Relaxed structures from a DFT study of the gas-phase reaction CH3CH2OH + Si(OH)3(Si(OH)3) → SiH(OH)3 + Si(OH)3(OCH2CH3); second reactant: a molecular model of an oxygen vacancy, surface modeled: silica

They can include metastable forms and fragments. Learned potentials proposed many of the starting structures.

A free molecule (4 H, 3 O and 1 Si atoms, singlet), relaxed in ωB97X-D3(BJ):
8
pbc="F F F"
O -1.333 0.304 0.499
H -2.055 0.62 -0.052
Si 0.027 -0.238 -0.253
H -0.311 -1.249 -1.273
O 0.845 0.918 -1.069
H 1.324 1.574 -0.553
O 0.975 -0.818 0.95
H 0.529 -1.111 1.75

A free molecule (2 C, 8 H, 4 O and 1 Si atoms, singlet), relaxed in ωB97X-D3(BJ):
15
pbc="F F F"
C -1.95 -0.654 -0.106
H -1.384 -1.055 -0.961
H -1.985 -1.428 0.676
H -2.98 -0.448 -0.439
C -1.306 0.616 0.427
H -1.892 1.022 1.267
H -1.265 1.389 -0.359
O 0.009 0.378 0.928
Si 1.319 0.126 -0.002
O 2.627 0.323 0.963
H 2.553 0.996 1.646
O 1.208 1.172 -1.256
H 1.752 0.98 -2.025
O 1.458 -1.367 -0.662
H 1.834 -2.05 -0.098

The products' complex (2 C, 12 H, 7 O and 2 Si atoms, singlet), relaxed in ωB97X-D3(BJ):
23
pbc="F F F"
C -2.453 0.908 -0.656
H -2.72 0.303 -1.537
H -3.251 1.649 -0.493
H -2.406 0.253 0.228
C -1.124 1.606 -0.87
H -0.847 2.19 0.024
H -1.173 2.301 -1.725
O -0.11 0.629 -1.143
H -1.395 -3.011 1.671
O -0.469 -0.742 2.013
H 0.179 -0.043 1.821
Si -0.21 -2.2 1.324
O 0.01 -2.077 -0.302
H -0.405 -1.305 -0.72
O 1.175 -2.936 1.809
H 1.231 -3.203 2.731
Si 1.457 0.826 -0.715
O 2.192 2.121 -1.382
H 2.615 1.986 -2.236
O 1.407 1.116 0.91
H 2.203 1.486 1.306
O 2.268 -0.511 -1.139
H 1.824 -1.348 -0.922

The reactants' complex (2 C, 12 H, 7 O and 2 Si atoms, singlet), relaxed in ωB97X-D3(BJ):
23
pbc="F F F"
C -2.207 -0.016 -0.976
H -2.14 -0.704 -0.117
H -3.085 -0.308 -1.574
H -1.307 -0.152 -1.596
C -2.339 1.427 -0.512
H -3.255 1.557 0.093
H -2.421 2.106 -1.375
O -1.206 1.879 0.233
H -1.066 1.279 0.988
O 3.44 0.073 -0.574
H 3.858 0.906 -0.335
Si 1.794 0.074 -0.544
O 1.323 1.616 -0.748
H 0.402 1.837 -0.479
O 1.295 -0.97 -1.73
H 1.679 -0.862 -2.607
Si 0.897 -1.024 1.309
O 0.303 -2.456 0.756
H 0.294 -2.521 -0.207
O 1.918 -1.334 2.562
H 2.517 -2.08 2.455
O -0.282 -0.091 2.016
H -0.41 -0.238 2.96
